Relaxed crystal structures

Ag2CuPSe4 (I-4), relaxed in HSE06:
{"group": "I-4", "cell": {"a": 5.956, "c": 10.681}, "sites": [["Ag", "2a", 0, 0, 0], ["Ag", "2c", 0, 0.5, 0.25], ["Cu", "2b", 0, 0, 0.5], ["P", "2d", 0, 0.5, 0.75], ["Se", "8g", 0.2008, 0.2692, 0.629]]}

LiCuAl2S4 (P-4m2), relaxed in HSE06:
{"group": "P-4m2", "cell": {"a": 3.701, "c": 11.129}, "sites": [["Li", "1a", 0, 0, 0], ["Cu", "1d", 0, 0, 0.5], ["Al", "2f", 0.5, 0.5, 0.2564], ["S", "2g", 0, 0.5, 0.1381], ["S", "2g", 0, 0.5, 0.6251]]}

LiCuSiS3 (C2221), relaxed in HSE06:
{"group": "C222_1", "cell": {"a": 14.727, "b": 5.665, "c": 5.324}, "sites": [["Li", "4a", 0.4094, 0, 0], ["Cu", "4a", 0.7546, 0, 0], ["Si", "4a", 0.0861, 0, 0], ["S", "4b", 0, 0.787, 0.25], ["S", "8c", 0.1629, 0.232, 0.2173]]}

CuMgAlS3 (C2221), relaxed in HSE06:
{"group": "C222_1", "cell": {"a": 15.724, "b": 5.567, "c": 5.489}, "sites": [["Mg", "4a", 0.4062, 0, 0], ["Cu", "4a", 0.7537, 0, 0], ["Al", "4a", 0.0883, 0, 0], ["S", "4b", 0, 0.7714, 0.25], ["S", "8c", 0.1678, 0.2374, 0.2281]]}

Li3Cu2AlSi2S8 (P21), relaxed in HSE06:
{"group": "P2_1", "cell": {"a": 7.815, "b": 6.155, "c": 12.69, "beta": 89.81}, "sites": [["Al", "2a", -0.0089, 0, 0.0931], ["Li", "2a", 0.501, 0.0326, 0.0911], ["Si", "2a", 0.2551, 0.5111, 0.1694], ["Li", "2a", 0.7197, 0.5159, 0.185], ["Li", "2a", 0.2551, 0.0204, 0.3476], ["Si", "2a", 0.7574, 0.0217, 0.3496], ["Cu", "2a", -0.007, 0.5258, 0.4129], ["Cu", "2a", 0.4988, 0.514, 0.415], ["S", "2a", 0.0192, 0.3833, 0.0821], ["S", "2a", 0.4697, 0.4155, 0.0856], ["S", "2a", 0.236, 0.8645, 0.155], ["S", "2a", 0.7549, 0.9116, 0.1794], ["S", "2a", 0.2414, 0.4126, 0.3236], ["S", "2a", 0.7491, 0.3629, 0.3495], ["S", "2a", 0.982, 0.8978, 0.4149], ["S", "2a", 0.5294, 0.8895, 0.4107]]}

Li3Cu2AlSi2S8 (Pma2), relaxed in HSE06:
{"group": "Pma2", "cell": {"a": 7.715, "b": 7.857, "c": 9.976}, "sites": [["Cu", "2a", 0, 0, 0], ["Cu", "2b", 0, 0.5, -0.0013], ["Al", "2a", 0, 0, 0.5059], ["Li", "2b", 0, 0.5, 0.4943], ["Si", "2c", 0.25, 0.2669, 0.2383], ["Li", "2c", 0.25, 0.7211, 0.2348], ["Si", "2c", 0.25, 0.7663, 0.7572], ["Li", "2c", 0.25, 0.2579, 0.7637], ["S", "4d", 0.0233, 0.2472, 0.125], ["S", "2c", 0.25, 0.0225, 0.3738], ["S", "2c", 0.25, 0.471, 0.3706], ["S", "4d", 0.977, 0.2407, 0.6253], ["S", "2c", 0.25, 0.986, 0.8721], ["S", "2c", 0.25, 0.5371, 0.8647]]}

LiCuZnSiS4 (P-421m), relaxed in HSE06:
{"group": "P-42_1m", "cell": {"a": 5.184, "c": 11.67}, "sites": [["Cu", "2a", 0, 0, 0], ["Zn", "2b", 0, 0, 0.5], ["Si", "2c", 0, 0.5, 0.2377], ["Li", "2c", 0, 0.5, 0.7603], ["S", "4e", 0.2222, 0.7222, 0.1182], ["S", "4e", 0.7755, 0.2755, 0.3777]]}

LiCuZnSiS4 (P-421m), relaxed in r2SCAN:
{"group": "P-42_1m", "cell": {"a": 5.468, "c": 9.967}, "sites": [["Cu", "2a", 0, 0, 0], ["Zn", "2b", 0, 0, 0.5], ["Si", "2c", 0, 0.5, 0.2394], ["Li", "2c", 0, 0.5, 0.7659], ["S", "4e", 0.2265, 0.7265, 0.125], ["S", "4e", 0.2712, 0.7712, 0.6306]]}

Li2CuAlSiS5 (P1), relaxed in HSE06:
{"group": "P1", "cell": {"a": 7.834, "b": 7.733, "c": 12.852, "alpha": 98.44, "beta": 81.45, "gamma": 88.62}, "sites": [["Cu", "1a", 0, 0, 0], ["Cu", "1a", 0.4951, 0.002, 0.0078], ["Cu", "1a", 0.0001, 0.4998, 0.0014], ["Cu", "1a", 0.4957, 0.5009, 0.0069], ["Si", "1a", 0.1837, 0.2977, 0.1967], ["Si", "1a", 0.7158, 0.7998, 0.196], ["Si", "1a", 0.7937, 0.2031, 0.8139], ["Si", "1a", 0.2973, 0.7028, 0.8121], ["Al", "1a", 0.8998, 0.0983, 0.3953], ["Al", "1a", 0.9004, 0.5979, 0.3928], ["Al", "1a", 0.1096, 0.9021, 0.6132], ["Al", "1a", 0.581, 0.4037, 0.6124], ["Li", "1a", 0.2083, 0.7954, 0.1909], ["Li", "1a", 0.6942, 0.2992, 0.1903], ["Li", "1a", 0.3973, 0.1013, 0.406], ["Li", "1a", 0.3952, 0.6036, 0.414], ["Li", "1a", 0.1126, 0.4017, 0.6063], ["Li", "1a", 0.5815, 0.9006, 0.6056], ["Li", "1a", 0.2954, 0.203, 0.8132], ["Li", "1a", 0.7931, 0.7054, 0.8234], ["S", "1a", 0.8566, 0.3787, 0.5002], ["S", "1a", 0.8903, 0.8706, 0.5005], ["S", "1a", 0.3882, 0.3699, 0.5091], ["S", "1a", 0.3536, 0.8847, 0.5094], ["S", "1a", 0.1643, 0.0948, 0.3007], ["S", "1a", 0.1659, 0.5509, 0.3008], ["S", "1a", 0.6831, 0.0545, 0.3002], ["S", "1a", 0.6813, 0.5989, 0.3003], ["S", "1a", 0.0442, 0.1714, 0.7105], ["S", "1a", 0.0866, 0.685, 0.7151], ["S", "1a", 0.5968, 0.1827, 0.7093], ["S", "1a", 0.5551, 0.6717, 0.7139], ["S", "1a", 0.9883, 0.2755, 0.1036], ["S", "1a", 0.9583, 0.7756, 0.1033], ["S", "1a", 0.4344, 0.2771, 0.112], ["S", "1a", 0.5068, 0.7781, 0.1115], ["S", "1a", 0.7722, 0.4507, 0.906], ["S", "1a", 0.7669, 1.0016, 0.9058], ["S", "1a", 0.2733, 0.4988, 0.9027], ["S", "1a", 0.2781, 0.952, 0.9026]]}

Li2CuAlSiS5 (C2221), relaxed in HSE06:
{"group": "C222_1", "cell": {"a": 24.821, "b": 5.454, "c": 5.626}, "sites": [["Al", "4a", 0.0523, 0, 0], ["Li", "4a", 0.4497, 0, 0], ["Si", "4a", 0.6538, 0, 0], ["Li", "4a", 0.8433, 0, 0], ["Cu", "4a", 0.2484, 0, 0], ["S", "4b", 0, 0.7813, 0.25], ["S", "8c", 0.102, 0.2653, 0.2183], ["S", "8c", 0.199, 0.72, 0.2285]]}

LiCuMgSiSe2S2 (P-421m), relaxed in r2SCAN:
{"group": "P-42_1m", "cell": {"a": 5.755, "c": 10.239}, "sites": [["Cu", "2a", 0, 0, 0], ["Mg", "2b", 0, 0, 0.5], ["Si", "2c", 0, 0.5, 0.2456], ["Li", "2c", 0, 0.5, 0.7504], ["Se", "4e", 0.2319, 0.7319, 0.1274], ["S", "4e", 0.2806, 0.7806, 0.6297]]}

LiCuZnAl2S5 (C2221), relaxed in HSE06:
{"group": "C222_1", "cell": {"a": 27.498, "b": 5.296, "c": 5.303}, "sites": [["Al", "4a", 0.0521, 0, 0], ["Zn", "4a", 0.447, 0, 0], ["Cu", "4a", 0.6513, 0, 0], ["Li", "4a", 0.8504, 0, 0], ["Al", "4a", 0.2496, 0, 0], ["S", "4b", 0, 0.7626, 0.25], ["S", "8c", 0.0978, 0.2488, 0.2365], ["S", "8c", 0.2027, 0.7464, 0.2489]]}

LiCuZnAl2Se2S3 (C2221), relaxed in r2SCAN:
{"group": "C222_1", "cell": {"a": 27.803, "b": 5.398, "c": 5.425}, "sites": [["Al", "4a", 0.05, 0, 0], ["Zn", "4a", 0.4491, 0, 0], ["Cu", "4a", 0.6426, 0, 0], ["Li", "4a", 0.8574, 0, 0], ["Al", "4a", 0.2495, 0, 0], ["S", "4b", 0, 0.7618, 0.25], ["S", "8c", 0.0938, 0.251, 0.2359], ["Se", "8c", 0.1981, 0.745, 0.2479]]}

Li3Cu3Zn2Al6S14 (C222), relaxed in HSE06:
{"group": "C222", "cell": {"a": 38.607, "b": 5.284, "c": 5.273}, "sites": [["Al", "4e", 0.2128, 0, 0], ["Al", "4e", 0.0714, 0, 0], ["Al", "4f", 0.5711, 0, 0.5], ["Zn", "4f", 0.7121, 0, 0.5], ["Cu", "4f", 0.1419, 0, 0.5], ["Cu", "2b", 0, 0.5, 0], ["Li", "4e", 0.643, 0, 0], ["Li", "2d", 0, 0, 0.5], ["S", "4k", 0.25, 0.25, 0.7624], ["S", "8l", 0.1801, 0.2368, 0.2487], ["S", "8l", 0.1051, 0.2483, 0.7467], ["S", "8l", 0.0374, 0.2529, 0.2463]]}

NaLi2Cu3Zn2Al6S14 (C222), relaxed in HSE06:
{"group": "C222", "cell": {"a": 39.343, "b": 5.299, "c": 5.287}, "sites": [["Al", "4e", 0.2136, 0, 0], ["Al", "4e", 0.075, 0, 0], ["Al", "4f", 0.5748, 0, 0.5], ["Zn", "4f", 0.7129, 0, 0.5], ["Cu", "4f", 0.1448, 0, 0.5], ["Cu", "2b", 0, 0.5, 0], ["Li", "4e", 0.6447, 0, 0], ["Na", "2d", 0, 0, 0.5], ["S", "4k", 0.25, 0.25, 0.7623], ["S", "8l", 0.1816, 0.2378, 0.2477], ["S", "8l", 0.108, 0.2446, 0.7429], ["S", "8l", 0.0419, 0.2675, 0.2317]]}

Li3Cu3Zn2Al6SeS13 (P1), relaxed in HSE06:
{"group": "P1", "cell": {"a": 19.549, "b": 5.305, "c": 5.293, "alpha": 89.79, "beta": 89.86, "gamma": 82.32}, "sites": [["Al", "1a", 0.426, 0.787, 0], ["Al", "1a", 0.5738, 0.2143, -0.0006], ["Al", "1a", 0.1452, 0.9216, -0.0019], ["Al", "1a", 0.8543, 0.0779, -0.002], ["Al", "1a", 0.1446, 0.4302, 0.5065], ["Al", "1a", 0.8548, 0.5752, 0.4956], ["Zn", "1a", 0.4246, 0.2882, 0.5006], ["Zn", "1a", 0.575, 0.7136, 0.4992], ["Cu", "1a", 0.2853, 0.8574, 0.5004], ["Cu", "1a", 0.7143, 0.1445, 0.499], ["Cu", "1a", -0.0048, 0.5166, -0.0135], ["Li", "1a", 0.2875, 0.3545, 0.0024], ["Li", "1a", 0.7121, 0.6474, -0.0031], ["Li", "1a", -0.0044, -0.0137, 0.5168], ["S", "1a", 0.5001, 0.0008, 0.7623], ["S", "1a", 0.5, 0.5005, 0.2372], ["S", "1a", 0.3615, 0.0556, 0.2494], ["S", "1a", 0.3611, 0.5826, 0.7523], ["S", "1a", 0.6388, 0.9455, 0.2476], ["S", "1a", 0.6387, 0.4189, 0.75], ["S", "1a", 0.2124, 0.1408, 0.7483], ["S", "1a", 0.2124, 0.6444, 0.2553], ["S", "1a", 0.7881, 0.861, 0.744], ["S", "1a", 0.7871, 0.358, 0.2507], ["S", "1a", 0.0767, 0.7074, 0.7558], ["S", "1a", 0.9219, 0.7905, 0.2426], ["S", "1a", 0.9219, 0.2964, 0.75], ["Se", "1a", 0.0707, 0.2149, 0.2496]]}

Li3Cu3Zn2Al6SeS13 (P1), relaxed in r2SCAN:
{"group": "P1", "cell": {"a": 19.378, "b": 5.303, "c": 5.286, "alpha": 89.8, "beta": 89.85, "gamma": 82.26}, "sites": [["Al", "1a", 0.426, 0.787, 0], ["Al", "1a", 0.5748, 0.2138, -0.0008], ["Al", "1a", 0.1458, 0.9213, -0.0018], ["Al", "1a", 0.8547, 0.078, -0.0022], ["Al", "1a", 0.1452, 0.4297, 0.5064], ["Al", "1a", 0.8552, 0.5753, 0.4953], ["Zn", "1a", 0.425, 0.2879, 0.5006], ["Zn", "1a", 0.5756, 0.7134, 0.4988], ["Cu", "1a", 0.2861, 0.8567, 0.5006], ["Cu", "1a", 0.7145, 0.1446, 0.4987], ["Cu", "1a", -0.0046, 0.5178, -0.0148], ["Li", "1a", 0.288, 0.3542, 0.0023], ["Li", "1a", 0.7125, 0.6474, -0.0033], ["Li", "1a", -0.004, -0.0141, 0.5169], ["S", "1a", 0.5006, 0.0005, 0.7608], ["S", "1a", 0.5005, 0.5003, 0.2383], ["S", "1a", 0.3613, 0.0556, 0.2521], ["S", "1a", 0.361, 0.5827, 0.7495], ["S", "1a", 0.64, 0.9453, 0.2502], ["S", "1a", 0.6399, 0.4184, 0.747], ["S", "1a", 0.2137, 0.1381, 0.7463], ["S", "1a", 0.2137, 0.6457, 0.2572], ["S", "1a", 0.7877, 0.8634, 0.7418], ["S", "1a", 0.7868, 0.3565, 0.2524], ["S", "1a", 0.0765, 0.7056, 0.7575], ["S", "1a", 0.923, 0.7884, 0.2403], ["S", "1a", 0.923, 0.2981, 0.7514], ["Se", "1a", 0.0705, 0.2165, 0.248]]}

Li3Cu3Zn2Al6SeS13 (P1), relaxed in HSE06:
{"group": "P1", "cell": {"a": 5.426, "b": 5.469, "c": 18.56, "alpha": 81.59, "beta": 89.95, "gamma": 90.07}, "sites": [["Zn", "1a", 0, 0, 0], ["Zn", "1a", 0.5123, 0.5142, -0.0044], ["Al", "1a", 0.5134, 0.9241, 0.1483], ["Al", "1a", 0.0114, 0.8605, 0.2877], ["Al", "1a", 0.0095, 0.291, 0.427], ["Al", "1a", 0.509, 0.2207, 0.5684], ["Al", "1a", 0.5087, 0.6496, 0.7113], ["Al", "1a", 0.0086, 0.5775, 0.8536], ["Cu", "1a", -0.0076, 0.444, 0.1508], ["Cu", "1a", 0.5101, 0.3584, 0.2892], ["Cu", "1a", 0.5104, 0.7894, 0.4288], ["Li", "1a", 0.0093, 0.7206, 0.5684], ["Li", "1a", 0.0077, 0.1493, 0.7099], ["Li", "1a", 0.5062, 0.0804, 0.8523], ["Se", "1a", 0.2617, 0.2199, 0.076], ["S", "1a", 0.7468, 0.7206, 0.0751], ["S", "1a", 0.262, 0.6548, 0.2189], ["S", "1a", 0.7573, 0.13, 0.2188], ["S", "1a", 0.2463, 0.0731, 0.3583], ["S", "1a", 0.7741, 0.5768, 0.3578], ["S", "1a", 0.262, 0.4865, 0.4971], ["S", "1a", 0.7569, 0.0256, 0.4971], ["S", "1a", 0.2827, 0.9349, 0.6398], ["S", "1a", 0.7352, 0.4354, 0.6397], ["S", "1a", 0.2548, 0.386, 0.7814], ["S", "1a", 0.7608, 0.8421, 0.7821], ["S", "1a", 0.2421, 0.7879, 0.9245], ["S", "1a", 0.7706, 0.3003, 0.9244]]}

Li3Cu3Zn2Al6SeS13 (P2), relaxed in HSE06:
{"group": "P2", "cell": {"a": 5.306, "b": 5.29, "c": 19.547, "beta": 97.7}, "sites": [["Li", "1a", 0, 0, 0], ["Li", "2e", 0.3618, 0.4982, 0.7163], ["Cu", "1c", 0.5, 0.4997, 0], ["Cu", "2e", 0.1402, 0.0008, 0.2815], ["Zn", "2e", 0.2835, 0.9902, 0.5792], ["Al", "2e", 0.0696, 0.5001, 0.1416], ["Al", "2e", 0.2036, 0.504, 0.4225], ["Al", "2e", 0.4302, 0.9995, 0.8589], ["Se", "1d", 0.5, 0.255, 0.5], ["S", "1b", 0, 0.7368, 0.5], ["S", "2e", 0.0606, 0.2513, 0.6426], ["S", "2e", 0.1453, 0.7532, 0.7913], ["S", "2e", 0.2165, 0.2536, 0.9258], ["S", "2e", 0.2896, 0.746, 0.0742], ["S", "2e", 0.3509, 0.2463, 0.2082], ["S", "2e", 0.4126, 0.7481, 0.3574]]}
